Relaxed surfaces of Mo2MnSi2 (P4/mbm)

Miller indices refer to the conventional cell with roughly a = 6.3 Å, c = 3.3 Å. A slab's termination, or an adsorbate's site, needn't be the most stable one. Unless it was free, the lattice is the bulk crystal's, which may come from another functional.

A (211) slab (10 Mn, 20 Mo and 20 Si atoms, net moment 1 μB), relaxed in r2SCAN with the first 17 atoms held:
50
Lattice="7.2864 0 0 -3.079 8.7899 0 0 0 24.7992" pbc="T T F"
Mn 3.438 5.033 10.94
Mo 5.166 2.775 11.669
Si -0.222 6.928 11.748
Si 5.731 0.277 11.801
Mn 0.564 1.644 12.035
Mo 0.754 4.574 12.036
Mo 4.582 7.505 12.033
Si 2.684 3.011 12.269
Si -1.729 5.151 12.322
Mo 3.248 0.513 12.4
Mn 1.898 7.046 13.13
Si 1.318 0.151 13.938
Mo 3.627 4.788 13.859
Si 4.191 2.29 13.991
Mo 6.122 0.728 14.223
Mn -0.975 3.657 14.225
Mo -0.786 6.587 14.226
Si 2.919 2.814 7.306
Si -1.538 5.002 7.292
Mo -1.957 7.439 7.591
Si 1.321 1.117 7.704
Mn 0.542 6.423 7.707
Si 2.734 7.68 7.664
Mo 0.451 3.467 7.809
Mo 3.755 0.365 7.862
Mo 3.341 5.138 8.216
Mn 5 2.997 8.691
Mo 6.77 0.747 9.486
Si 1.316 4.9 9.569
Si 4.141 7.061 9.628
Mn -0.968 8.427 9.826
Mo 2.307 2.518 9.898
Mo -1.201 5.474 9.866
Si 4.267 1.009 10.073
Si -0.187 3.119 10.134
Mo 1.698 7.288 10.217
Si 1.191 5.001 14.463
Si 4.021 7.17 14.522
Mo 1.681 2.516 14.574
Mn 3.442 0.264 15.34
Mo 1.994 6.93 15.868
Mo 4.605 2.855 16.242
Mo -2.359 8.616 16.294
Si -0.254 2.155 16.4
Mn 4.805 5.645 16.372
Si 2.606 4.42 16.482
Mo -0.002 4.607 16.505
Si 5.468 0.435 16.829
Si -0.391 7.085 16.811
Mn 2.197 1.982 17.271

A (201) slab (10 Mn, 20 Mo and 20 Si atoms), relaxed in r2SCAN:
50
Lattice="6.471 0 0 0 9.3136 0 0 0 25.1083" pbc="T T F"
Si 4.126 4.113 7.218
Si 5.58 8.77 7.218
Mo 4.272 1.515 7.786
Mo 5.434 6.172 7.786
Mn 6.448 3.669 7.997
Mn 3.258 8.325 7.998
Si 2.329 2.992 8.227
Si 0.907 7.649 8.227
Mo 1.13 0.819 8.397
Mo 2.106 5.476 8.397
Si 5.682 1.928 9.627
Si 4.025 6.585 9.628
Mo 4.295 4.003 9.91
Mo 5.412 8.66 9.91
Mn 3.245 1.379 10.206
Mn 6.462 6.036 10.206
Mo 1.11 3.31 10.629
Mo 2.126 7.967 10.629
Si 0.865 0.761 10.842
Si 2.371 5.418 10.842
Si 5.635 4.361 11.935
Si 4.072 9.017 11.935
Mo 5.388 1.807 12.168
Mo 4.318 6.464 12.169
Mn 3.236 3.774 12.554
Mn 0 8.431 12.554
Mo 2.153 1.084 12.94
Mo 1.083 5.741 12.94
Si 0.836 3.187 13.173
Si 2.399 7.844 13.173
Si 4.1 2.13 14.266
Si 5.606 6.787 14.266
Mo 5.361 4.238 14.479
Mo 4.345 8.894 14.479
Mn 0.009 1.512 14.902
Mn 3.226 6.169 14.902
Mo 2.176 3.545 15.199
Mo 1.059 8.202 15.199
Si 2.446 0.963 15.481
Si 0.789 5.62 15.481
Mo 4.365 2.072 16.711
Mo 5.341 6.729 16.711
Si 4.142 4.556 16.881
Si 5.564 9.212 16.881
Mn 0.023 3.879 17.111
Mn 3.213 8.536 17.11
Mo 1.037 1.376 17.322
Mo 2.199 6.033 17.322
Si 2.345 3.435 17.891
Si 0.891 8.092 17.891

A (221) slab (12 Mn, 24 Mo and 24 Si atoms, net moment 2.9 μB), relaxed in r2SCAN:
60
Lattice="9.1514 0 0 4.5757 8.1121 0 0 0 25.9149" pbc="T T F"
Si 6.696 1.999 7.216
Mo 5.205 3.914 7.731
Si 3.441 5.61 8.017
Mo 11.376 7.823 8.126
Si 10.225 5.483 8.166
Mn 9.108 1.8 8.275
Mn 4.556 1.532 8.383
Mo 2.435 3.327 8.731
Si 2.254 0.798 8.798
Si 6.945 4.984 9.031
Mo 5.278 6.892 9.322
Mo 8.489 6.892 9.364
Mo 6.855 2.533 9.85
Si 8.077 0.273 10.12
Mn 9.156 4.288 10.1
Si 5.685 0.261 10.195
Mn 4.582 4.328 10.155
Mo 11.466 6.109 10.504
Si 2.288 3.7 11.044
Mo 3.809 1.642 11.099
Mo 9.903 1.654 11.08
Si 6.856 7.737 11.058
Mo 6.88 5.287 11.667
Si 5.672 3.037 12.027
Si 8.057 3.04 12.027
Mn 4.586 7.06 11.977
Mn 9.141 7.067 11.997
Mo 6.878 0.794 12.366
Si 11.446 6.49 12.905
Si 2.281 2.36 13.01
Mo 3.824 4.418 12.96
Mo 9.903 4.432 12.955
Mo 6.849 8.057 13.549
Mn 4.586 1.783 13.918
Mn 9.141 1.79 13.938
Si 5.67 5.811 13.888
Si 8.055 5.813 13.888
Mo 6.847 3.564 14.248
Mo 9.918 7.208 14.816
Mo 12.976 7.196 14.835
Si 6.871 1.114 14.857
Si 11.439 5.151 14.871
Mo 2.261 2.742 15.411
Si 3.467 0.478 15.72
Si 1.074 0.465 15.795
Mn 9.145 4.522 15.759
Mn 4.572 4.562 15.815
Mo 6.872 6.318 16.065
Mo 5.238 1.958 16.551
Mo 8.449 1.959 16.593
Si 6.782 3.867 16.884
Si 11.473 8.052 17.117
Mo 11.292 5.524 17.183
Mn 9.171 7.319 17.532
Mn 4.619 7.051 17.64
Si 3.502 3.368 17.749
Mo 2.351 1.027 17.789
Si 10.286 3.241 17.898
Mo 8.522 4.936 18.184
Si 7.031 6.852 18.699

A (100) slab (8 Mn, 16 Mo and 16 Si atoms, net moment 3.7 μB), relaxed in r2SCAN:
40
Lattice="3.3492 0 0 0 12.942 0 0 0 27.522" pbc="T T F"
Mn 1.675 0.098 7.397
Si 1.675 10.548 7.992
Si 1.675 3.956 8.122
Mo 0 2.183 8.587
Mo 0 8.826 8.718
Mo 0 5.311 9.471
Si 1.675 7.21 9.458
Mo 0 11.877 9.485
Si 1.675 0.845 9.763
Mn 1.675 9.721 10.539
Mn 1.675 3.222 10.571
Si 1.675 5.655 11.333
Si 1.675 12.083 11.404
Mo 0 7.59 11.547
Mo 0 1.087 11.672
Mo 0 4.302 12.65
Mo 0 10.788 12.709
Si 1.675 8.85 12.892
Si 1.675 2.375 12.951
Mn 1.675 6.477 13.718
Mn 1.675 12.936 13.804
Si 1.675 4.096 14.571
Si 1.675 10.563 14.63
Mo 0 8.625 14.813
Mo 0 2.169 14.872
Mo 0 5.384 15.85
Mo 0 11.823 15.975
Si 1.675 7.33 16.118
Si 1.675 0.816 16.189
Mn 1.675 3.249 16.951
Mn 1.675 9.692 16.983
Si 1.675 5.626 17.759
Mo 0 7.536 18.037
Mo 0 1.16 18.051
Si 1.675 12.203 18.064
Mo 0 10.587 18.804
Mo 0 4.288 18.935
Si 1.675 2.515 19.4
Si 1.675 8.865 19.53
Mn 1.675 6.373 20.125

A (211) slab (20 Mn, 40 Mo and 40 Si atoms, net moment 1.5 μB), relaxed in r2SCAN:
100
Lattice="9.3136 0 0 -4.496 13.7534 0 0 0 25.5286" pbc="T T F"
Mn 1.579 0.6 7.538
Si 4.094 3.163 8.003
Si -1.676 6.678 8.022
Si -2.793 10.061 8.025
Si 0.711 13.583 7.997
Si 8.717 1.779 8.314
Mo 0.762 6.239 8.334
Mo 3.18 13.161 8.28
Mn -1.026 4.242 8.442
Si 3.017 5.222 8.447
Si 1.84 8.634 8.396
Mn 1.389 11.14 8.444
Si -3.9 12.109 8.392
Mo 5.53 5.29 8.528
Mo -1.386 12.246 8.533
Mo 1.537 3.137 8.59
Mo 3.922 10.081 8.569
Mo 6.141 2.034 8.942
Mo -0.749 8.902 8.937
Mn 5.991 8.04 9.415
Mn 3.603 1.183 9.481
Mo 0.893 0.263 10.248
Mo 3.285 7.111 10.204
Si 7.706 0.635 10.338
Si 6.6 4.014 10.299
Si -0.319 10.899 10.29
Si 0.796 7.513 10.359
Mn 3.771 11.886 10.531
Mo 4.031 3.859 10.624
Mn 1.364 5.009 10.573
Mo -1.346 6.201 10.597
Mo -2.895 10.737 10.613
Mo 1.061 13.082 10.589
Si 1.938 2.54 10.836
Si 4.353 9.388 10.787
Si 5.413 6.019 10.854
Mo 1.815 9.741 10.939
Si -1.49 12.892 10.889
Mo -0.608 2.862 10.97
Mn -0.916 8.846 11.649
Mn 5.992 1.969 11.657
Mo 3.331 1.082 12.431
Mo 5.738 7.954 12.389
Si 0.773 1.367 12.544
Si -0.299 4.797 12.472
Si 3.185 8.241 12.515
Si 2.114 11.68 12.461
Mo 7.969 0.082 12.758
Mo 6.472 4.656 12.766
Mn 3.774 5.801 12.764
Mo 1.076 6.945 12.763
Mo -0.421 11.519 12.771
Mn -3.131 12.677 12.764
Si 4.363 3.361 13.014
Si -2.539 10.234 12.985
Mo 1.81 3.647 13.14
Si -1.467 6.804 13.056
Mo 4.217 10.52 13.098
Si 0.938 13.675 13.068
Mn -0.85 2.755 13.879
Mn 1.556 9.633 13.872
Mo 5.733 1.86 14.59
Mo -1.158 8.74 14.559
Si 4.542 12.463 14.639
Si 3.195 2.214 14.742
Si 2.135 5.582 14.674
Si 5.61 9.062 14.693
Mo 1.129 0.864 14.916
Mo -0.419 5.4 14.932
Mo 3.517 7.742 14.905
Mo 1.991 12.273 14.939
Mn 6.184 6.593 14.956
Mn -0.719 13.469 14.997
Si 7.866 0.702 15.239
Si 6.752 4.088 15.17
Si 0.948 7.587 15.23
Si -0.158 10.966 15.191
Mo 4.262 4.49 15.324
Mo -2.659 11.338 15.281
Mn 3.945 10.418 16.048
Mn 1.557 3.562 16.113
Mo 8.297 2.699 16.591
Mo 1.407 9.568 16.586
Mo 6.011 8.465 16.939
Mo 3.626 1.52 16.96
Mo 2.018 6.311 17.001
Mo 4.438 13.109 16.996
Mn 6.159 0.461 17.085
Si 5.708 2.967 17.132
Si 4.531 6.38 17.082
Mn -0.739 7.359 17.087
Si -2.362 13.246 17.137
Mo 6.786 5.362 17.195
Si -1.169 9.822 17.215
Mo -0.128 12.194 17.249
Si 1.028 1.54 17.504
Si -0.089 4.923 17.507
Si 3.454 8.438 17.526
Si 2.341 11.772 17.532
Mn -3.345 11.001 17.991
